Relaxed structures from a DFT study of the aqueous cleavage of the Si-N bond of SiH2(NH2)-NHSiH3 (a cluster model of hydrogen-rich nitride or polysilazane) by water (helped by H3PO4); 3 further explicit waters

They can include metastable forms and fragments. Learned potentials proposed many of the starting structures.

The reactants' complex (19 H, 2 N, 8 O, 1 P and 2 Si atoms, singlet), relaxed in B3LYP-D4 in a continuum of water:
32
pbc="F F F"
N -1.196 -1.144 1.07
Si -0.245 -1.161 2.64
N 0.983 0.003 2.539
Si 2.687 -0.211 2.274
O -0.014 2.661 1.605
O 1.018 1.974 -0.779
P 0.292 0.912 -1.555
O 0.743 1.02 -3.073
O -1.274 1.255 -1.653
O 0.452 -0.51 -1.051
O -0.205 -0.88 -4.639
O -2.303 1.466 0.829
O -0.533 -2.547 -2.515
H -1.821 -0.311 1.03
H -0.557 -1.031 0.235
H 0.316 -2.518 2.745
H -1.273 -0.868 3.656
H 0.663 0.981 2.487
H 3.12 0.386 0.988
H 2.952 -1.669 2.261
H 3.476 0.427 3.359
H -1.581 2.02 1.227
H 0.061 3.615 1.751
H -1.78 -1.977 0.924
H 0.393 0.299 -3.685
H -1.725 1.338 -0.767
H -0.33 -1.603 -3.971
H 0.465 -1.212 -5.257
H 0.413 2.48 0.723
H -3.139 1.923 1.001
H -0.151 -1.838 -1.932
H 0.096 -3.283 -2.465

The products' complex (19 H, 2 N, 8 O, 1 P and 2 Si atoms, singlet), relaxed in B3LYP-D4 in a continuum of water:
32
pbc="F F F"
N -0.905 1.841 -1.675
Si -2.145 0.405 -2.319
N -0.624 0.384 1.529
Si -1.019 1.73 2.672
O -2.364 0.054 -0.669
O 1.757 -0.525 -2.469
P 1.907 -0.599 -0.885
O 0.898 -1.797 -0.536
O 3.324 -0.978 -0.561
O 1.399 0.68 -0.252
O 3.443 -1.557 2.119
O 0.774 -2.096 2.136
O -0.785 -0.142 -3.196
H -0.056 1.493 -1.195
H -0.589 2.416 -2.461
H -2.956 1.511 -2.91
H -3.027 -0.752 -2.789
H 0.227 0.578 0.923
H -2.22 1.319 3.424
H -1.265 2.915 1.828
H 0.158 1.897 3.546
H -2.943 -0.711 -0.531
H 0.809 -1.982 0.44
H 0.821 -0.331 -2.766
H -0.404 -0.519 1.989
H 1.743 -1.928 2.276
H 3.699 -0.751 2.591
H 3.486 -1.319 1.157
H -1.378 0.208 0.824
H 0.598 -2.979 2.494
H -0.983 -0.94 -3.71
H -1.382 2.472 -1.025

An intermediate (19 H, 2 N, 8 O, 1 P and 2 Si atoms, singlet), relaxed in B3LYP-D4 in a continuum of water:
32
pbc="F F F"
N 1.698 1.593 0.6
Si 1.374 -0.323 0.876
N 1.047 -2.285 1.119
Si 0.321 -3.136 -0.289
O -0.81 3.595 -0.784
O -2.391 0.31 -0.722
P -1.636 0.341 0.577
O -2.197 -0.426 1.739
O -1.426 1.841 1.077
O -0.162 -0.184 0.244
O -0.839 0.09 -2.905
O -0.944 -2.279 3.206
O 0.909 2.035 -2.203
H 1.562 1.844 -0.395
H 1.067 2.188 1.148
H 2.462 -0.638 -0.069
H 1.616 -0.185 2.326
H 1.939 -2.714 1.395
H 0.692 -4.567 -0.211
H 0.873 -2.531 -1.518
H -1.141 -2.972 -0.205
H -1.455 -1.605 2.681
H -1.57 3.829 -1.338
H 2.655 1.853 0.859
H -1.497 -3.074 3.202
H -1.221 2.507 0.349
H -1.378 0.325 -3.675
H -1.454 0.154 -2.125
H -0.191 3.103 -1.382
H 0.415 -2.393 1.942
H 0.314 1.313 -2.541
H 1.369 2.391 -2.977

An intermediate (19 H, 2 N, 8 O, 1 P and 2 Si atoms, singlet), relaxed in B3LYP-D4 in a continuum of water:
32
pbc="F F F"
N 2.995 -1.887 -0.194
Si 2.035 -0.219 0.266
N 1.085 1.516 0.721
Si 0.469 1.718 2.403
O 0.631 -1.096 0.31
O -1.607 0.135 0.791
P -2.335 0.77 -0.383
O -1.273 1.687 -1.166
O -2.742 -0.37 -1.43
O -3.545 1.577 -0.064
O -2.881 -0.307 3.153
O 0.068 0.519 -3.108
O -0.589 -1.908 -1.985
H 2.89 -2.611 0.526
H 2.663 -2.299 -1.073
H 2.503 0.398 -0.992
H 2.861 -0.07 1.484
H 1.769 2.255 0.518
H -0.745 2.557 2.397
H 1.561 2.398 3.135
H 0.232 0.388 2.99
H -0.234 -0.628 0.529
H -0.055 -1.818 -1.159
H -0.597 -2.848 -2.22
H -0.778 1.247 -1.927
H -0.099 -0.43 -2.906
H -2.445 -0.138 2.281
H -3.819 -0.129 2.993
H -0.335 0.671 -3.977
H 0.324 1.659 0.036
H -2.01 -1.012 -1.642
H 4.002 -1.725 -0.307

An intermediate (19 H, 2 N, 8 O, 1 P and 2 Si atoms, singlet), relaxed in B3LYP-D4 in a continuum of water:
32
pbc="F F F"
N 0.229 -2.681 2.028
Si 0.516 -0.737 1.315
N 1.736 -1.367 0.222
Si 3.08 -0.43 -0.376
O 0.15 -1.85 -2.167
O -1.766 3.646 -1.917
P -1.688 2.266 -1.379
O -2.646 1.315 -2.181
O -2.191 2.121 0.118
O -0.246 1.661 -1.438
O -2.44 -1.213 -1.694
O 0.788 0.905 0.704
O -0.527 3.031 1.999
H -0.514 -2.676 2.733
H 1.057 -3.081 2.48
H -0.914 -0.821 0.932
H 0.823 -0.404 2.73
H 1.96 -2.359 0.309
H 4.057 -1.412 -0.917
H 3.765 0.367 0.673
H 2.687 0.48 -1.477
H 0.477 -1.235 -2.842
H 0.699 -1.662 -1.368
H -0.856 2.984 2.911
H -2.568 0.316 -1.983
H -1.602 2.522 0.82
H -2.974 -1.735 -2.311
H -1.497 -1.475 -1.87
H 0.488 1.619 1.302
H 0.187 1.307 -0.544
H -0.204 3.94 1.887
H -0.065 -3.343 1.302

An intermediate (19 H, 2 N, 8 O, 1 P and 2 Si atoms, singlet), relaxed in B3LYP-D4 in a continuum of water:
32
pbc="F F F"
N -0.688 -3.029 1.528
Si -0.03 -1.158 1.311
N 1.419 -1.69 0.503
Si 2.997 -0.953 0.623
O 0.703 -0.694 -2.272
O -1.269 3.542 -0.081
P -1.019 2.574 -1.194
O -1.016 3.446 -2.55
O -2.274 1.607 -1.303
O 0.259 1.759 -1.142
O -1.991 -0.69 -2.545
O 0.597 0.63 1.157
O -0.664 2.566 2.378
H -1.604 -3.033 1.992
H -0.069 -3.614 2.1
H -1.241 -0.85 0.525
H -0.081 -0.982 2.778
H 1.474 -2.691 0.311
H 3.973 -1.986 0.192
H 3.326 -0.534 2.009
H 3.136 0.227 -0.262
H 0.951 -1.174 -1.455
H 0.609 0.24 -1.963
H -0.099 3.2 2.845
H -0.803 2.934 -3.349
H -2.144 0.733 -1.793
H -1.012 -0.84 -2.471
H -2.399 -1.391 -2.014
H 0.163 1.319 1.758
H 0.522 1.046 0.229
H -0.909 3.008 1.52
H -0.818 -3.521 0.635

An intermediate (19 H, 2 N, 8 O, 1 P and 2 Si atoms, singlet), relaxed in B3LYP-D4 in a continuum of water:
32
pbc="F F F"
N -1.107 -1.784 3.145
Si -0.181 -0.719 1.684
N 1.073 -1.909 1.591
Si 2.445 -1.962 0.537
O -2.001 2.577 -1.053
O 2.206 1.904 1.527
P 1.27 1.684 0.398
O 2.022 1.883 -0.973
O 0.09 2.729 0.465
O 0.625 0.264 0.335
O 0.699 1.625 -3.2
O -2.887 0.051 -1.554
O -0.304 -0.655 -2.108
H -0.535 -1.898 3.988
H -1.963 -1.301 3.438
H -1.419 -0.858 0.886
H -0.124 0.406 2.644
H 1.001 -2.716 2.21
H 3.38 -0.824 0.714
H 2.083 -2.024 -0.903
H 3.177 -3.212 0.874
H -2.011 -0.341 -1.786
H -2.346 1.663 -1.235
H -1.391 -2.724 2.848
H -0.019 2.271 -3.288
H -0.699 2.61 -0.167
H 0.256 0.769 -2.982
H 1.479 1.821 -1.828
H -1.847 2.97 -1.926
H -3.123 -0.363 -0.709
H 0.054 -1.528 -2.33
H 0.099 -0.408 -1.244

An intermediate (19 H, 2 N, 8 O, 1 P and 2 Si atoms, singlet), relaxed in B3LYP-D4 in a continuum of water:
32
pbc="F F F"
N 0.712 -0.543 2.811
Si -0.142 -1.347 1.225
N -0.874 -2.123 -0.434
Si 0.172 -3.053 -1.565
O 1.664 -1.766 0.518
O 0.479 1.664 -1.578
P 1.088 1.137 -0.297
O 1.311 2.328 0.74
O 2.424 0.434 -0.429
O 0.049 0.174 0.376
O -0.854 3.806 1.138
O -1.629 0.03 -2.292
O -1.438 3.565 -1.499
H 0.425 0.433 2.937
H 1.737 -0.544 2.781
H -1.509 -0.993 1.73
H -0.024 -2.714 1.837
H -1.297 -1.351 -0.987
H 1.116 -2.12 -2.204
H 0.837 -4.14 -0.823
H -0.729 -3.631 -2.591
H -0.747 2.855 -1.576
H 2.248 -2.321 1.058
H 0.444 -1.048 3.662
H -1.517 -0.244 -3.215
H 2.175 -0.959 0.139
H -1.179 3.822 0.2
H -0.646 4.727 1.356
H -0.858 0.618 -2.104
H -1.663 -2.713 -0.14
H 0.502 2.899 0.912
H -2.278 3.118 -1.684

An intermediate (19 H, 2 N, 8 O, 1 P and 2 Si atoms, singlet), relaxed in B3LYP-D4 in a continuum of water:
32
pbc="F F F"
N -0.06 0.092 2.4
Si -0.511 -1.151 0.93
N -0.98 -2.356 -0.586
Si 0.359 -2.996 -1.595
O 1.155 -1.015 0.291
O -0.717 1.106 -2.564
P -0.276 1.273 -1.149
O -0.626 2.741 -0.687
O 1.296 1.115 -0.973
O -0.917 0.285 -0.159
O 0.067 3.106 1.81
O -2.367 -1.057 -2.865
O 2.612 2.627 1.023
H -0.639 -0.108 3.221
H -0.198 1.086 2.174
H -1.957 -1.135 1.352
H -0.118 -2.339 1.792
H -1.643 -1.87 -1.219
H 0.928 -1.895 -2.391
H 1.349 -3.663 -0.728
H -0.234 -4.003 -2.511
H 3.124 3.372 0.675
H 1.828 -1.456 0.827
H 0.915 -0.001 2.7
H -1.812 -0.242 -2.8
H 1.454 0.226 -0.458
H 1.048 3.074 1.673
H -0.126 3.955 2.236
H -3.278 -0.748 -2.753
H -1.515 -3.132 -0.179
H -0.411 2.937 0.281
H 2.25 2.172 0.232
